Relaxed structures: amorphous Co36Fe36Ta20Ga8

A learned potential made each cell by melting and quenching, and DFT then relaxed it at 0 K.

A cell of the glass, with its volume free (36 Co, 36 Fe, 8 Ga and 20 Ta atoms), relaxed in r2SCAN:
100
Lattice="10.8929 0 0 0 10.8929 0 0 0 10.8929" pbc="T T T"
Co 0.617 9.911 0.134
Fe 9.624 6.363 0.353
Fe 5.089 6.886 0.415
Co 6.614 8.939 0.454
Ta 3.664 4.597 0.657
Co 3.778 2.025 0.804
Fe 10.605 3.941 0.841
Fe 7.559 0.139 0.915
Co 8.922 2.082 0.969
Ga 1.226 5.895 1.042
Co 7.352 6.359 1.021
Ta 2.676 8.277 0.993
Ga 0.415 1.252 1.141
Ta 5.999 2.437 1.483
Co 10.744 8.101 1.529
Co 1.756 3.13 1.629
Fe 8.177 4.162 1.677
Ta 4.801 10.417 1.803
Ga 8.362 8.149 2.049
Fe 9.659 10.355 1.982
Co 5.656 7.998 2.44
Fe 2.642 0.999 2.638
Co 3.62 6.398 2.62
Fe 1.286 9.864 2.566
Ta 5.84 5.186 2.677
Co 3.841 3.209 2.924
Fe 10.172 2.964 2.974
Ta 9.844 5.843 3.009
Co 1.327 7.341 3.124
Fe 7.192 9.94 3.187
Ta 8.005 1.431 3.389
Ta 1.671 4.772 3.466
Fe 3.408 8.741 3.542
Co 5.013 0.991 3.687
Co 7.577 6.602 3.759
Co 10.88 0.282 3.983
Co 8.117 4.1 4.049
Co 1.287 2.32 4.081
Ta 10.049 8.61 4.112
Fe 5.9 2.982 4.352
Ga 5.192 7.139 4.637
Fe 4.09 4.734 4.654
Fe 5.323 9.796 4.667
Fe 2.599 10.812 4.766
Fe 2.714 6.768 5.005
Fe 3.444 2.308 5.093
Co 0.382 6.389 5.153
Co 1.429 8.761 5.188
Co 9.605 1.731 5.337
Ta 10.377 4.042 5.308
Ga 7.543 8.405 5.259
Co 8.622 10.461 5.41
Co 6.698 0.881 5.509
Fe 6.361 5.067 5.491
Ta 8.532 6.088 6.236
Co 3.883 8.654 6.173
Co 4.464 0.543 6.299
Fe 1.007 1.604 6.305
Ga 7.614 2.99 6.273
Ta 2.109 4.252 6.311
Fe 10.797 10.355 6.261
Co 10.229 7.957 6.554
Fe 4.982 3.267 6.799
Ta 4.262 5.919 6.918
Co 6.331 7.25 7.045
Ga 6.371 9.838 7.103
Co 10.811 5.472 7.314
Ta 2.292 10.252 7.291
Ta 1.65 7.229 7.488
Ta 8.959 0.925 7.763
Fe 2.957 1.949 7.814
Co 8.384 8.66 7.765
Co 6.26 1.372 7.979
Co 0.557 3.151 7.967
Fe 9.186 3.888 7.964
Fe 6.788 4.566 8.136
Ga 4.431 8.047 8.479
Fe 4.554 10.638 8.598
Co 2.812 4.393 8.714
Ta 10.615 9.417 8.655
Fe 9.661 6.808 8.787
Co 0.781 0.826 8.861
Fe 4.929 5.527 9.271
Co 2.282 9.039 9.338
Co 7.438 10.231 9.349
Ta 7.123 7.01 9.421
Ta 4.771 2.773 9.519
Fe 0.453 5.019 9.569
Fe 10.144 2.498 9.784
Fe 2.823 6.562 9.824
Fe 7.528 2.228 9.866
Fe 1.818 2.83 10.12
Fe 8.635 4.51 10.134
Fe 0.618 7.549 10.175
Co 9.529 0.267 10.32
Ta 2.8 0.273 10.45
Co 5.645 0.58 10.54
Co 4.492 9.169 10.512
Fe 9.014 8.777 10.569
Fe 6.317 4.542 10.839

A cell of the glass, with its volume free (36 Co, 36 Fe, 8 Ga and 20 Ta atoms), relaxed in r2SCAN:
100
Lattice="10.8907 0 0 0 10.8907 0 0 0 10.8907" pbc="T T T"
Fe 2.884 0.853 0.014
Fe 1.938 9.383 -0.001
Fe 9.525 5.483 0.155
Co 8.854 7.932 0.248
Fe 3.753 3.086 0.296
Ta 0.057 0.631 0.412
Fe 10.223 3.211 0.377
Co 1.457 4.455 0.427
Fe 3.578 5.693 0.44
Co 8.364 1.752 0.514
Ga 4.429 9.208 0.476
Ta 0.766 6.837 0.62
Fe 6.201 2.639 0.679
Fe 7.062 6.243 1.001
Fe 6.277 10.602 1.521
Ta 1.677 2.387 1.949
Co 2.704 7.882 1.864
Fe 0.318 8.93 1.872
Ta 8.906 10.123 1.888
Fe 2.409 10.537 1.939
Ta 8.16 4.096 2.01
Co 7.009 8.302 2.032
Fe 4.442 1.367 2.095
Co 4.878 6.616 2.203
Fe 5.268 4.021 2.434
Co 9.892 2.009 2.477
Ta 9.239 6.946 2.504
Ga 10.76 4.602 2.623
Ta 2.522 5.291 2.725
Co 4.242 9.47 2.86
Ta 7.161 1.605 2.965
Ga 0.413 0.175 3.171
Co 6.95 5.984 3.507
Co 3.039 3.129 3.753
Fe 1.85 9.067 3.84
Ga 5.736 8.117 3.98
Co 7.554 9.906 3.967
Co 10.014 9.048 4.086
Fe 5.472 -0.001 4.201
Co 3.336 7.187 4.213
Ta 2.96 0.562 4.3
Fe 9.256 0.502 4.389
Fe 9.216 2.916 4.516
Fe 7.031 3.718 4.487
Ta 0.503 6.917 4.481
Fe 5.014 2.322 4.64
Fe 0.664 2.233 4.741
Fe 9.145 5.223 4.719
Ta 4.717 5.001 4.868
Ta 8.171 7.688 5.171
Ga 1.989 4.604 5.368
Fe 3.898 9.254 5.435
Co 7.265 1.231 5.544
Ta 0.446 10.266 5.853
Co 7.049 5.504 5.962
Co 5.261 7.107 5.984
Fe 6.241 9.517 6.018
Co 2.681 2.124 6.105
Co 1.945 8.124 6.136
Fe 10.692 3.834 6.467
Fe 8.546 10.018 6.471
Fe 9.544 1.468 6.564
Co 6.21 3.216 6.67
Fe 10.201 8.072 6.684
Ta 4.9 0.793 6.926
Co 8.428 3.509 6.894
Co 4.039 3.671 6.991
Co 0.63 6.077 7.023
Fe 2.641 10.642 7.073
Ta 3.287 6.29 7.29
Ga 0.847 1.73 7.496
Ta 8.944 5.889 7.515
Fe 6.789 7.591 7.606
Co 4.328 8.598 7.698
Co 1.825 3.978 7.822
Co 6.034 5.134 8.048
Fe 7.408 1.417 8.068
Fe 10.2 10.561 8.184
Ta 1.311 8.444 8.401
Ga 6.391 9.891 8.387
Co 8.71 8.531 8.601
Co 3.237 1.89 8.692
Co 5.516 2.925 8.939
Co 9.682 2.005 9.023
Co 10.52 4.364 8.966
Fe 1.361 0.126 9.19
Fe 3.681 4.511 9.241
Co 3.628 10.121 9.168
Co 1.656 5.866 9.297
Co 10.314 6.934 9.282
Co 7.7 6.439 9.613
Ga 5.319 6.861 9.587
Ta 7.922 3.808 9.676
Fe 1.313 2.654 9.87
Fe 3.104 7.546 9.92
Ta 8.354 10.676 10.036
Ta 5.391 0.751 10.155
Fe 10.533 9.191 10.277
Co 6.717 8.76 10.543
Co 5.737 4.754 10.723

A cell of the glass, with its volume free (36 Co, 36 Fe, 8 Ga and 20 Ta atoms), relaxed in r2SCAN:
100
Lattice="10.8849 0 0 0 10.8849 0 0 0 10.8849" pbc="T T T"
Ga 9.4 10.116 0.105
Co 5.873 6.752 0.234
Co 0.122 3.066 0.535
Fe 7.463 4.987 0.46
Co 3.222 7.76 0.473
Ta 0.897 8.55 0.524
Co 10.083 5.815 0.869
Fe 0.514 0.405 0.962
Co 8.988 1.504 1.027
Co 4.994 9.175 1.042
Fe 3.608 5.548 1.106
Ta 6.322 2.206 1.393
Co 9.393 8.115 1.396
Fe 2.098 2.012 1.748
Fe 7.082 10.66 1.696
Ga 7.037 8.129 1.918
Fe 4.267 0.411 1.994
Co 4.034 3.342 1.99
Ta 8.9 3.901 2.153
Ta 1.213 4.554 2.252
Ta 5.948 5.054 2.486
Co 4.592 7.202 2.462
Co 2.805 9.379 2.462
Fe 2.08 7.058 2.579
Co 9.611 10.618 2.616
Co 8.277 6.278 2.726
Fe 0.355 9.063 2.743
Fe 10.635 2.187 2.977
Fe 10.565 6.5 3.097
Co 5.263 9.364 3.352
Ga 8.157 1.514 3.46
Ta 1.31 0.342 3.71
Fe 3.499 5.021 3.695
Co 9.095 8.361 3.76
Fe 5.856 0.674 3.903
Ga 3.844 1.923 3.961
Co 6.139 3.056 4.143
Co 7.609 10.01 4.07
Fe 1.76 3.079 4.195
Ta 6.598 7.436 4.452
Co 3.618 7.508 4.489
Fe 7.68 4.9 4.594
Ga 10.449 4.3 4.757
Fe 1.474 5.841 4.789
Ta 0.513 8.31 4.975
Ta 3.402 10.034 5.078
Co 9.881 10.462 5.122
Fe 5.232 5.469 5.252
Co 8.663 2.854 5.378
Fe 9.371 6.591 5.371
Fe 10.879 1.703 5.551
Fe 5.766 9.763 5.699
Co 3.853 3.596 5.847
Fe 2.508 1.457 5.984
Co 4.984 1.227 6.242
Ta 7.568 0.843 6.261
Co 3.129 5.867 6.332
Ta 8.157 8.871 6.41
Fe 1.578 3.691 6.543
Fe 2.329 8.069 6.46
Co 7.016 6.242 6.631
Fe 1.061 10.37 6.597
Ta 6.343 3.453 6.681
Fe 8.819 4.664 6.869
Ta 4.787 7.871 6.966
Fe 10.349 3.021 7.411
Ta 0.542 5.95 7.392
Co 10.626 8.56 7.377
Co 9.659 0.177 7.724
Co 5.05 5.191 7.755
Co 1.132 1.405 7.872
Ga 8.918 6.797 8.002
Ta 3.507 10.64 8.034
Co 8.237 2.594 8.137
Fe 6.285 10.136 8.091
Ta 3.568 2.583 8.284
Fe 2.799 4.889 8.411
Fe 6.606 7.497 8.707
Co 5.952 1.777 8.761
Fe 7.163 5.025 8.833
Ta 2.122 8.244 8.839
Co 8.679 9.127 8.861
Fe 1.03 3.494 9.087
Fe 0.583 10.322 9.284
Ga 4.133 6.519 9.519
Co 4.747 8.852 9.54
Fe 7.869 0.587 9.568
Ta 9.618 4.57 9.585
Fe 10.158 1.671 9.666
Co 10.456 7.563 9.654
Co 1.799 1.474 10.163
Fe 5.487 0.135 10.437
Co 7.791 2.909 10.408
Ta 5.16 4.081 10.357
Ta 1.333 5.826 10.403
Fe 8.279 7.049 10.494
Fe 7.037 9.178 10.544
Co 4.03 1.803 10.798
Co 2.597 3.71 10.828
Ga 2.947 10.29 10.795
